Relaxed structures: Pa-3 MgSe2(100) on P42/mnm TiO2(100)

2 cells of MgSe2(100) on 6 of TiO2(100), with [01-1] along [001]; the film is strained by +0.7% and −2.6% in the plane and +0.7% along its normal. The learned potential PET-MAD placed the film on the substrate, for up to three pairs of terminations. DFT then relaxed up to 6 Å on each side of the interface, with the rest of the substrate held and the rest of the film rigid, and the same atoms of each slab alone.

The interface (24 Mg, 96 O, 48 Se and 48 Ti atoms), relaxed in r2SCAN+rVV10:
216
Lattice="8.8722 0 0 0 9.175 0 0 0 50.4" pbc="T T F"
O 2.956 1.715 6.703
O 5.913 1.715 6.703
O 8.87 1.715 6.703
O 2.956 6.302 6.703
O 5.913 6.302 6.703
O 8.87 6.302 6.703
Ti 1.475 2.211 7.678
Ti 4.433 2.211 7.678
Ti 7.39 2.211 7.678
Ti 1.475 6.798 7.678
Ti 4.433 6.798 7.678
Ti 7.39 6.798 7.678
O 0.003 3.413 8.46
O 2.96 3.413 8.46
O 5.918 3.413 8.46
O 0.003 8 8.46
O 2.96 8 8.46
O 5.918 8 8.46
O 1.48 1.005 9.046
O 4.437 1.005 9.046
O 7.394 1.005 9.046
O 1.48 5.592 9.046
O 4.437 5.592 9.046
O 7.394 5.592 9.046
Ti 2.948 4.555 9.92
Ti 5.905 4.555 9.92
Ti 8.863 4.555 9.92
Ti 2.948 9.142 9.92
Ti 5.905 9.142 9.92
Ti 8.863 9.142 9.92
O 1.478 3.74 10.815
O 4.436 3.74 10.815
O 7.393 3.74 10.815
O 1.478 8.327 10.815
O 4.436 8.327 10.815
O 7.393 8.327 10.815
O 0.001 1.45 11.329
O 2.958 1.45 11.329
O 5.915 1.45 11.329
O 0.001 6.037 11.329
O 2.958 6.037 11.329
O 5.915 6.037 11.329
Ti 1.479 2.294 12.233
Ti 4.436 2.294 12.233
Ti 7.394 2.294 12.233
Ti 1.479 6.881 12.233
Ti 4.436 6.881 12.233
Ti 7.394 6.881 12.233
O 0 3.192 13.131
O 2.957 3.192 13.131
O 5.915 3.192 13.131
O 0 7.779 13.131
O 2.957 7.779 13.131
O 5.915 7.779 13.131
O 1.479 0.898 13.629
O 4.436 0.898 13.629
O 7.394 0.898 13.629
O 1.479 5.485 13.629
O 4.436 5.485 13.629
O 7.394 5.485 13.629
Ti 0 0 14.527
Ti 2.957 0 14.527
Ti 5.915 0 14.527
Ti 0 4.588 14.527
Ti 2.957 4.588 14.527
Ti 5.915 4.588 14.527
O 1.479 3.689 15.425
O 4.436 3.689 15.425
O 7.394 3.689 15.425
O 1.479 8.277 15.425
O 4.436 8.277 15.425
O 7.394 8.277 15.425
O 0 1.396 15.923
O 2.957 1.396 15.923
O 5.915 1.396 15.923
O 0 5.983 15.923
O 2.957 5.983 15.923
O 5.915 5.983 15.923
Ti 1.479 2.294 16.821
Ti 4.436 2.294 16.821
Ti 7.394 2.294 16.821
Ti 1.479 6.881 16.821
Ti 4.436 6.881 16.821
Ti 7.394 6.881 16.821
O 0 3.192 17.719
O 2.957 3.192 17.719
O 5.915 3.192 17.719
O 0 7.779 17.719
O 2.957 7.779 17.719
O 5.915 7.779 17.719
O 1.479 0.898 18.216
O 4.436 0.898 18.216
O 7.394 0.898 18.216
O 1.479 5.485 18.216
O 4.436 5.485 18.216
O 7.394 5.485 18.216
Ti 0 0 19.114
Ti 2.957 0 19.114
Ti 5.915 0 19.114
Ti 0 4.588 19.114
Ti 2.957 4.588 19.114
Ti 5.915 4.588 19.114
O 1.479 3.699 19.992
O 4.443 3.702 20
O 7.389 3.725 20.021
O 1.48 8.288 19.989
O 4.439 8.303 20.006
O 7.385 8.299 19.994
O 2.959 1.379 20.542
O 8.854 1.411 20.547
O 2.978 5.995 20.54
O 5.906 6.02 20.545
O 8.857 5.988 20.537
O 5.931 1.428 20.551
Ti 1.5 6.853 21.336
Ti 4.473 2.215 21.424
Ti 1.437 2.255 21.357
Ti 7.378 2.354 21.536
Ti 7.359 6.811 21.466
Ti 4.463 6.978 21.459
O 2.98 3.276 22.185
O 8.832 7.881 22.205
O 0.036 3.31 22.276
O 2.943 7.885 22.251
O 5.909 7.889 22.327
O 5.902 3.272 22.366
O 1.511 5.663 22.816
O 4.399 1.032 22.913
O 1.419 1.095 22.887
O 7.331 1.075 22.909
O 4.538 5.672 22.887
O 7.409 5.644 22.957
Ti 3.005 4.585 23.394
Ti 8.784 9.094 23.54
Ti 2.816 9.147 23.693
Ti 0.131 4.528 23.763
Ti 5.932 4.582 23.818
Ti 5.79 9.127 23.858
O 1.354 8.34 24.413
O 1.685 3.866 24.547
O 7.59 3.761 24.624
O 4.333 3.985 24.635
O 4.291 8.34 24.664
O 7.373 8.494 24.669
Se 5.513 1.726 25.924
Se 0.911 6.386 25.923
Se 2.455 1.182 26.204
Mg 3.049 3.648 26.249
Se 6.312 5.711 26.167
Mg 7.608 3.307 26.641
Mg 7.772 7.937 26.607
Mg 3.479 7.961 26.629
Se 0.204 1.039 27.044
Se 4.338 5.65 27.416
Se 5.666 0.018 27.533
Se 0.9 4.615 27.491
Se 3.238 2.466 29.15
Se 6.671 3.348 29.228
Se 7.669 6.991 29.234
Se 2.263 7.945 29.182
Mg 1.042 1.084 29.864
Mg 5.409 1.099 29.971
Mg 1.009 5.663 29.957
Mg 5.432 5.654 29.968
Se 8.617 3.344 30.588
Se 3.223 4.312 30.649
Se 4.172 7.961 30.593
Se 7.69 8.926 30.615
Se 1.975 1.085 32.485
Se 5.435 2.046 32.465
Se 6.411 5.672 32.485
Se 0.999 6.633 32.465
Mg 3.218 3.376 33.171
Mg 7.656 3.375 33.174
Mg 3.22 7.963 33.174
Mg 7.654 7.963 33.171
Se 5.441 0.123 33.869
Se 0.033 1.08 33.85
Se 1.005 4.71 33.869
Se 4.469 5.667 33.85
Se 3.224 2.413 35.71
Se 6.686 3.376 35.73
Se 7.66 7 35.71
Se 2.249 7.964 35.73
Mg 1.002 1.085 36.409
Mg 5.442 1.081 36.41
Mg 1.006 5.668 36.41
Mg 5.438 5.673 36.409
Se 8.626 3.379 37.098
Se 3.221 4.334 37.115
Se 4.19 7.967 37.098
Se 7.658 8.921 37.115
Se 1.975 1.085 38.972
Se 5.435 2.046 38.952
Se 6.411 5.672 38.972
Se 0.999 6.633 38.952
Mg 3.225 3.339 39.706
Mg 7.62 3.387 39.696
Mg 7.661 7.926 39.706
Mg 3.183 7.975 39.696
Se 5.435 0.101 40.315
Se 8.87 1.083 40.272
Se 0.999 4.688 40.315
Se 4.434 5.67 40.272
Se 3.277 2.469 42.334
Se 6.733 3.422 42.315
Se 7.714 7.056 42.334
Se 2.297 8.01 42.315
Mg 0.927 1.182 42.715
Mg 5.363 5.769 42.715
Mg 5.539 1.02 42.755
Mg 1.103 5.607 42.755
Se 8.71 3.446 43.648
Se 4.274 8.034 43.648
Se 3.303 4.433 43.707
Se 7.739 9.02 43.707

The strained slab of Pa-3 MgSe2(100) alone (24 Mg and 48 Se atoms), relaxed in r2SCAN+rVV10:
72
Lattice="8.8722 0 0 0 9.175 0 0 0 32" pbc="T T F"
Se 5.525 2.16 7.095
Se 1.088 6.749 7.095
Se 2.061 1.182 7.158
Se 6.497 5.768 7.157
Mg 3.331 3.342 8.049
Mg 7.765 7.929 8.047
Mg 7.585 3.505 8.085
Mg 3.148 8.093 8.086
Se 5.499 0.199 8.47
Se 0.079 1.151 8.486
Se 1.065 4.786 8.469
Se 4.518 5.74 8.485
Se 3.209 2.423 10.486
Se 6.656 3.398 10.525
Se 7.644 7.011 10.485
Se 2.22 7.986 10.527
Mg 0.957 1.12 11.104
Mg 5.439 1.072 11.095
Mg 1.003 5.66 11.095
Mg 5.393 5.708 11.104
Se 8.624 3.405 11.845
Se 4.188 7.992 11.846
Se 3.212 4.361 11.864
Se 7.648 8.948 11.863
Se 1.958 1.097 13.683
Se 5.418 2.058 13.664
Se 6.394 5.684 13.683
Se 0.982 6.646 13.664
Mg 3.201 3.388 14.369
Mg 7.639 3.387 14.372
Mg 3.203 7.975 14.372
Mg 7.637 7.976 14.369
Se 0.016 1.092 15.049
Se 4.452 5.679 15.049
Se 5.424 0.135 15.068
Se 0.988 4.723 15.068
Se 3.208 2.425 16.908
Se 6.669 3.389 16.928
Se 7.644 7.013 16.908
Se 2.233 7.976 16.928
Mg 0.985 1.098 17.608
Mg 5.425 1.093 17.609
Mg 0.989 5.68 17.609
Mg 5.421 5.685 17.608
Se 8.609 3.392 18.296
Se 3.205 4.346 18.313
Se 4.173 7.979 18.296
Se 7.641 8.934 18.313
Se 1.958 1.097 20.171
Se 5.418 2.058 20.151
Se 6.394 5.684 20.171
Se 0.982 6.646 20.151
Mg 3.208 3.351 20.904
Mg 7.603 3.4 20.894
Mg 7.644 7.938 20.904
Mg 3.167 7.987 20.894
Se 5.419 0.113 21.513
Se 8.853 1.095 21.471
Se 0.983 4.701 21.513
Se 4.417 5.682 21.471
Se 3.261 2.481 23.532
Se 6.716 3.434 23.514
Se 7.697 7.069 23.532
Se 2.28 8.022 23.514
Mg 0.91 1.194 23.913
Mg 5.346 5.781 23.913
Mg 5.523 1.032 23.953
Mg 1.087 5.619 23.953
Se 8.693 3.458 24.846
Se 4.257 8.046 24.846
Se 3.287 4.445 24.905
Se 7.723 9.032 24.905
